Relaxed structures from a DFT study of interstitial H near the interface of SiO2 on the polar faces of 4H-SiC

They can include metastable forms and reference structures, such as a clean host or a free molecule. Learned potentials proposed many of the starting structures, and made any amorphous part.

A periodic cell (C182H17O126Si240, charge +1), relaxed in HSE06:
565
Lattice="10.6704 11.089 0 -11.524 11.089 0 -0.8096 0.6209 25.9901" pbc="T T T"
C 4.068 4.637 0.512
C 3.632 15.716 0.51
C 3.161 7.617 0.649
C 2.748 18.704 0.635
C 0.975 5.294 0.725
C -4.938 6.852 0.704
C 6.167 6.862 0.723
C -2.824 9.027 0.703
C 8.303 9.002 0.747
C -3.557 12.13 0.743
C 7.521 12.087 0.714
C -6.582 12.723 0.656
C 4.493 12.719 0.664
C 0.545 16.384 0.736
C 1.896 2.372 0.765
C -1.089 3.035 0.758
C -1.905 6.057 0.788
C 0.182 8.284 0.81
C -5.784 9.81 0.79
C 5.3 9.802 0.787
C -8.763 10.552 0.773
C 2.313 10.556 0.786
C -0.674 11.197 0.78
C 10.447 11.178 0.781
C 1.458 13.464 0.774
C -1.507 14.135 0.807
C -4.486 14.974 0.792
C 6.609 14.968 0.764
C -2.333 17.148 0.822
C -0.229 19.366 0.823
Si 2.757 5.842 1.19
Si -7.885 13.985 1.242
Si 2.325 16.936 1.183
Si -3.24 7.317 1.343
Si -6.215 8.08 1.339
Si -4.059 10.322 1.283
Si 7.028 10.265 1.289
Si 6.158 13.263 1.337
Si 3.188 13.99 1.255
Si -5.78 16.213 1.309
Si 5.307 16.214 1.296
Si 0.621 3.573 1.386
Si -2.363 4.321 1.381
Si -0.224 6.579 1.437
Si 4.873 8.071 1.351
Si 1.888 8.811 1.365
Si -1.118 9.495 1.385
Si -7.048 11.04 1.374
Si 4.03 11.032 1.38
Si -10.04 11.741 1.399
Si 1.024 11.749 1.402
Si -4.921 13.26 1.364
Si 0.179 14.664 1.402
Si -2.782 15.4 1.406
Si -3.66 18.386 1.386
Si 1.483 19.897 1.358
Si -1.519 20.567 1.414
Si -1.891 12.45 1.514
Si 9.221 12.43 1.468
Si -0.646 17.663 1.456
C 2.751 5.834 3.131
C 2.326 16.925 3.13
C -2.358 4.346 3.248
C -3.217 7.31 3.225
C -6.215 8.064 3.219
C 4.877 8.064 3.227
C 1.904 8.799 3.243
C -4.06 10.306 3.196
C 7.036 10.301 3.192
C -7.056 11.031 3.248
C 4.036 11.028 3.248
C -4.927 13.235 3.245
C 6.176 13.226 3.216
C -7.9 13.982 3.165
C 3.194 13.982 3.17
C -5.794 16.195 3.204
C 5.304 16.191 3.191
C 1.486 19.887 3.241
C 0.616 3.598 3.254
C -0.221 6.563 3.286
C -1.098 9.515 3.263
C -10.049 11.749 3.268
C 1.041 11.752 3.273
C -1.92 12.471 3.344
C 9.168 12.465 3.3
C 0.195 14.693 3.274
C -2.785 15.441 3.274
C -0.645 17.654 3.304
C -3.645 18.398 3.255
C -1.515 20.601 3.279
Si 2.343 4.117 3.824
Si -3.658 5.589 3.849
Si 4.449 6.332 3.833
Si -4.502 8.565 3.836
Si 6.591 8.557 3.848
Si 4.885 14.469 3.839
Si 1.915 15.211 3.832
Si 4.024 17.424 3.826
Si 0.21 1.885 3.913
Si -0.652 4.838 3.888
Si 1.496 7.064 3.857
Si -1.516 7.798 3.889
Si -7.484 9.301 3.872
Si 3.605 9.299 3.876
Si 0.616 10.02 3.889
Si -2.37 10.745 3.906
Si 8.73 10.74 3.9
Si -5.348 11.512 3.869
Si 5.744 11.508 3.863
Si -8.332 12.263 3.865
Si 2.757 12.262 3.865
Si -0.217 12.981 3.933
Si -3.224 13.716 3.9
Si 7.874 13.715 3.88
Si -6.212 14.47 3.85
Si -1.077 15.927 3.904
Si -4.085 16.673 3.87
Si 1.075 18.155 3.861
Si -1.938 18.883 3.906
Si 0.202 21.107 3.894
C 2.341 4.118 5.729
C -3.653 5.589 5.736
C 4.453 6.338 5.73
C 1.493 7.067 5.745
C -4.505 8.559 5.731
C 6.59 8.562 5.739
C 5.745 11.501 5.748
C -6.212 14.465 5.745
C 4.89 14.461 5.735
C 1.919 15.21 5.736
C 4.029 17.426 5.725
C 0.196 1.889 5.784
C -0.655 4.842 5.762
C -1.512 7.801 5.766
C -7.487 9.299 5.761
C 3.607 9.3 5.762
C 0.621 10.025 5.776
C -2.373 10.749 5.781
C 8.725 10.751 5.774
C -5.353 11.501 5.756
C -8.339 12.257 5.761
C 2.758 12.257 5.76
C -0.225 12.983 5.8
C -3.227 13.717 5.774
C 7.871 13.714 5.757
C -1.08 15.934 5.776
C -4.082 16.679 5.753
C 1.07 18.158 5.751
C -1.938 18.892 5.779
C 0.198 21.113 5.78
Si 0.639 3.622 6.377
Si -2.369 4.355 6.367
Si 2.761 5.837 6.383
Si -0.217 6.572 6.369
Si -3.232 7.321 6.359
Si -6.21 8.061 6.372
Si 4.884 8.062 6.375
Si 1.906 8.793 6.391
Si -1.088 9.526 6.399
Si -4.082 10.271 6.397
Si 7.016 10.273 6.398
Si -7.058 11.021 6.394
Si 4.038 11.022 6.392
Si -10.041 11.753 6.404
Si 1.055 11.753 6.406
Si -1.945 12.479 6.388
Si 9.151 12.479 6.384
Si -4.938 13.221 6.38
Si 6.161 13.221 6.375
Si -7.911 13.976 6.389
Si 3.189 13.977 6.387
Si 0.215 14.714 6.385
Si -2.795 15.445 6.378
Si -5.795 16.194 6.365
Si 5.305 16.194 6.357
Si 2.339 16.928 6.386
Si -0.639 17.662 6.378
Si -3.659 18.411 6.369
Si 1.485 19.881 6.396
Si -1.511 20.616 6.404
C -2.367 4.353 8.241
C -0.212 6.577 8.239
C -3.237 7.328 8.231
C -2.792 15.445 8.25
C -5.799 16.199 8.241
C 5.3 16.197 8.237
C -0.637 17.67 8.247
C -3.662 18.421 8.238
C 0.644 3.624 8.251
C 2.758 5.838 8.275
C -6.21 8.061 8.263
C 4.887 8.062 8.263
C -9.189 8.795 8.281
C 1.908 8.794 8.275
C -1.087 9.531 8.277
C -4.085 10.276 8.283
C 7.015 10.279 8.284
C -7.063 11.018 8.286
C 4.037 11.019 8.282
C -10.046 11.758 8.289
C 1.054 11.757 8.289
C -1.948 12.477 8.254
C 9.149 12.477 8.252
C -4.944 13.212 8.257
C 6.156 13.213 8.253
C -7.911 13.972 8.282
C 3.19 13.973 8.28
C 0.22 14.717 8.257
C 2.335 16.929 8.279
C -1.513 20.624 8.283
Si -1.057 3.103 8.846
Si -1.935 6.112 8.82
Si -1.483 14.192 8.847
Si -4.532 14.944 8.833
Si 6.565 14.944 8.833
Si -2.36 17.203 8.825
Si 1.052 5.342 8.907
Si -4.933 6.828 8.887
Si -7.907 7.564 8.919
Si 3.189 7.562 8.912
Si 0.198 8.297 8.896
Si -2.802 9.042 8.899
Si -5.789 9.78 8.922
Si 5.309 9.783 8.922
Si -8.765 10.521 8.917
Si 2.334 10.521 8.913
Si -11.761 11.265 8.909
Si -0.664 11.263 8.903
Si -3.651 12.003 8.912
Si 7.448 12.005 8.916
Si -6.642 12.738 8.939
Si 4.457 12.739 8.939
Si -9.614 13.488 8.923
Si 1.485 13.489 8.921
Si -7.491 15.694 8.916
Si 3.609 15.696 8.917
Si 0.628 16.435 8.912
Si -5.359 17.918 8.888
Si -0.228 19.389 8.904
Si -3.228 20.135 8.907
C -1.046 3.091 10.703
C -1.936 6.118 10.665
C -1.471 14.181 10.702
C -4.542 14.934 10.678
C 6.555 14.935 10.681
C -2.362 17.211 10.669
C 1.051 5.34 10.813
C -4.933 6.827 10.782
C -7.905 7.567 10.821
C 3.194 7.565 10.812
C 0.193 8.292 10.781
C -2.805 9.041 10.788
C -5.791 9.78 10.824
C 5.309 9.785 10.822
C -8.772 10.524 10.802
C 2.331 10.524 10.797
C -11.767 11.274 10.796
C -0.669 11.272 10.788
C -3.649 12.008 10.815
C 7.45 12.012 10.823
C -9.617 13.498 10.825
C 1.482 13.5 10.819
C -7.487 15.696 10.817
C 3.611 15.698 10.82
C 0.626 16.434 10.817
C -5.358 17.918 10.778
C -0.235 19.385 10.79
C -3.232 20.137 10.799
C -6.645 12.736 10.863
C 4.453 12.74 10.863
Si -2.366 4.353 11.088
Si -2.792 15.443 11.085
Si -5.327 5.091 11.39
Si 2.764 5.842 11.447
Si -0.259 6.559 11.39
Si -3.217 7.296 11.384
Si -9.202 8.799 11.419
Si 1.897 8.797 11.408
Si -1.087 9.54 11.383
Si -4.079 10.277 11.434
Si 7.016 10.283 11.446
Si -10.054 11.765 11.408
Si 1.045 11.766 11.393
Si -1.941 12.512 11.441
Si -4.919 13.251 11.444
Si 0.176 14.713 11.448
Si -5.753 16.18 11.38
Si -0.686 17.651 11.397
Si -3.643 18.388 11.386
Si -1.513 20.632 11.397
Si -1.512 1.425 11.454
Si 0.602 3.619 11.453
Si -6.198 8.057 11.468
Si 4.901 8.059 11.456
Si -7.077 10.996 11.481
Si 4.024 11.001 11.481
Si 6.177 13.253 11.451
Si -7.923 13.988 11.495
Si 3.173 13.991 11.496
Si 2.338 16.932 11.456
C -2.36 4.338 12.81
C -2.787 15.428 12.806
C -1.086 9.555 13.247
C 1.045 11.771 13.243
C -5.281 5.079 13.27
C 2.784 5.859 13.349
C -0.288 6.531 13.288
C -3.199 7.267 13.277
C -9.223 8.796 13.29
C 1.878 8.797 13.277
C -4.079 10.278 13.319
C 7.011 10.287 13.337
C -10.052 11.768 13.264
C -5.707 16.17 13.255
C -0.716 17.623 13.295
C -3.626 18.358 13.278
C -1.512 20.648 13.264
C -1.519 1.452 13.426
C 0.561 3.624 13.403
C -6.181 8.052 13.411
C 4.917 8.056 13.39
C -7.081 10.979 13.404
C 4.021 10.986 13.407
C -1.949 12.54 13.406
C -4.904 13.265 13.37
C 6.192 13.269 13.38
C 0.134 14.721 13.392
C 2.358 16.948 13.361
C -7.94 14.009 13.453
C 3.151 14.013 13.453
Si -0.905 4.792 13.838
Si -3.461 5.435 13.788
Si -1.504 7.814 13.838
Si -1.334 15.882 13.835
Si -3.888 16.525 13.782
Si -1.934 18.905 13.847
Si -2.744 2.882 13.869
Si -6.54 6.293 13.935
Si 4.557 6.3 13.908
Si 1.418 7.073 13.882
Si -10.483 10.047 13.882
Si 0.612 10.047 13.851
Si -2.37 10.774 13.917
Si 8.724 10.776 13.931
Si -3.171 13.969 13.861
Si -6.173 14.504 13.949
Si 0.991 18.161 13.893
Si 0.217 1.873 13.996
Si 2.247 4.194 14.026
Si -4.435 8.526 13.955
Si 6.658 8.527 13.954
Si -7.548 9.213 14.037
Si 3.556 9.219 14.017
Si -5.355 11.518 13.959
Si 5.738 11.532 13.993
Si -8.367 12.237 13.959
Si 2.727 12.241 13.95
Si -0.215 12.97 13.956
Si 4.916 14.501 13.96
Si 1.814 15.286 14.038
C -2.379 4.405 15.127
C -2.806 15.492 15.121
H 1.251 7.15 15.328
H 0.827 18.233 15.34
O 4.816 6.17 15.534
O -1.56 7.947 15.467
O -10.431 10.217 15.525
O 0.649 10.224 15.488
O -2.363 10.513 15.548
O -1.999 19.037 15.476
O 1.999 4.472 15.641
O -6.29 6.143 15.564
O -4.107 8.562 15.584
O 6.978 8.56 15.583
O 3.349 8.95 15.632
O 8.724 10.514 15.561
O -5.449 11.536 15.575
O 5.627 11.607 15.616
O -8.583 12.126 15.588
O 2.5 12.133 15.578
O -0.035 12.767 15.611
O -5.99 14.724 15.575
O 5.064 14.696 15.593
O 0.405 1.654 15.658
O -7.793 8.938 15.653
O 1.556 15.574 15.654
Si -2.612 9.005 16.118
Si -3.056 20.093 16.126
H -2.394 4.442 16.213
Si -10.007 11.639 16.212
Si 1.058 11.653 16.163
H -2.823 15.533 16.206
Si -6.315 16.011 16.499
Si 4.745 15.974 16.534
O 2.475 6.748 17.026
Si 2.428 5.143 17.056
Si -8.059 8.253 17.115
Si 3.033 8.267 17.081
Si -5.3 11.848 17.137
H -1.14 12.9 17.088
Si 1.957 16.222 17.095
O 1.997 17.838 17.09
H -0.746 1.664 17.241
Si 5.771 11.829 17.202
O -4.078 12.883 17.322
O -7.624 15.658 17.375
O 3.432 15.653 17.413
O 6.981 12.864 17.46
O -5.242 16.39 17.639
O -4.84 5.188 17.688
O -2.362 8.946 17.689
O -6.636 12.56 17.728
O -2.803 20.042 17.694
O -6.607 8.212 17.807
O 6.089 10.375 17.841
O -9.895 11.506 17.815
O 1.107 11.518 17.756
O 4.429 8.268 17.878
O 1.904 9.067 17.914
O -5.041 10.416 17.862
O 4.441 12.455 17.899
O -1.516 12.698 17.952
O -1.137 1.46 18.098
O -9.067 9.099 18.063
O 1.543 4.641 18.308
O 1.061 15.676 18.327
Si -2.932 13.295 18.383
O -2.342 3.772 18.545
Si 8.148 13.244 18.502
O -2.832 14.918 18.515
Si -5.546 9.083 18.636
O -2.19 6.482 18.696
Si 5.542 9.103 18.681
Si 1.341 10.294 18.801
O -2.577 17.623 18.773
Si -2.747 7.988 18.926
Si -9.643 10.337 18.936
O -4.355 8.067 19.021
Si -3.177 19.119 18.959
O 6.733 8.075 19.054
Si -6.946 13.323 19.124
Si -5.648 16.145 19.229
Si -5.231 4.958 19.284
Si 4.085 13.236 19.284
O -8.496 13.742 19.268
O 2.537 13.695 19.308
O -6.003 14.581 19.388
Si -2.402 5.085 19.492
O 5.044 14.498 19.508
Si -2.848 16.199 19.509
Si 1.96 3.791 19.629
O -0.045 10 19.566
Si 1.437 14.807 19.656
H -6.723 17.02 19.686
H 4.396 16.956 19.749
O -0.378 21.16 19.685
O -3.364 12.6 19.78
O 2.415 10.634 19.944
O -6.236 9.573 19.999
O 4.9 9.658 20.037
O 7.722 12.658 19.965
O -8.592 10.678 20.143
O -4.328 16.357 20.141
O 0.605 3.108 20.175
O -3.876 5.182 20.151
O 0.078 14.117 20.201
O -2.111 8.578 20.277
O -6.559 12.267 20.272
O -2.547 19.794 20.274
O 4.363 12.22 20.511
O -1.282 4.926 20.645
Si 3.852 10.691 20.683
Si -7.047 10.787 20.659
O -1.769 15.953 20.678
O 2.521 4.753 20.842
Si -1.061 9.694 20.776
Si -1.457 20.831 20.839
O 1.987 15.765 20.877
Si -0.406 3.724 21.275
O -1.887 10.984 21.287
Si -2.867 12.275 21.272
Si -0.959 14.7 21.307
O 9.263 11.043 21.405
Si 8.381 12.395 21.404
O 1.129 6.797 21.734
O -1.354 2.551 21.789
O -1.988 13.553 21.756
O 0.613 17.805 21.772
O -0.242 9.058 22.029
Si 1.756 5.356 22.141
O -0.696 20.115 22.077
O 3.853 10.249 22.211
O -6.604 10.715 22.218
O -4.186 12.04 22.203
Si 1.212 16.351 22.175
O 0.511 4.344 22.47
O -0.025 15.323 22.501
O 7.189 12.408 22.556
Si 0.221 7.694 22.725
Si -0.247 18.741 22.768
H 3.195 10.461 22.876
Si -5.482 11.543 23.057
O -1.086 6.827 23.188
O -1.563 17.897 23.234
O 2.614 5.599 23.489
O 2.099 16.606 23.511
O -6.281 12.684 23.849
Si 6.315 12.232 23.874
O 4.793 12.651 23.91
O 1.132 7.963 24.044
O -2.163 4.467 24.053
O -2.7 15.56 24.141
O 0.707 19.038 24.051
O -7.434 14.802 24.231
O 3.655 14.787 24.227
O -6.011 5.971 24.328
O -7.169 8.142 24.275
O -4.421 8.242 24.301
O 3.925 8.172 24.32
O 6.649 8.31 24.296
O -4.947 10.646 24.281
O -11.043 11.212 24.343
O -1.752 13.131 24.347
O -6.402 17.089 24.344
O -1.278 1.987 24.356
O -8.659 10.111 24.363
O 2.38 10.119 24.388
O -2.399 10.389 24.352
O 6.298 10.757 24.446
O -0.009 11.237 24.361
O 2.196 12.645 24.368
O -8.879 12.668 24.384
O -2.749 21.424 24.38
Si -1.452 5.918 24.455
Si -1.942 16.977 24.497
Si -7.815 16.288 24.615
Si 3.24 16.273 24.61
Si -5.776 7.501 24.828
Si 5.324 7.525 24.85
Si 2.431 8.546 24.8
Si -8.651 8.552 24.776
Si -3.795 9.681 24.838
Si -7.432 13.306 24.761
Si 3.604 13.311 24.791
Si 7.381 9.643 24.899
Si -9.547 11.31 24.925
Si 1.475 11.321 24.95
Si -1.476 11.634 24.909
Si 9.71 11.574 24.929
Si -2.148 3.168 25.01
Si -2.722 14.214 25.074
O 7.021 13.178 25.184
O -0.069 5.678 25.297
O -2.536 6.732 25.343
O -0.535 16.767 25.317
O -4.064 13.224 25.36
O -2.983 17.87 25.378
H 1.022 2.992 25.66
H -4.848 4.518 25.66
H -0.641 8.869 25.706
H -6.623 10.446 25.688
H 4.453 10.426 25.685
H 0.559 14.099 25.67
H -5.262 15.584 25.688
H -1.06 19.938 25.72
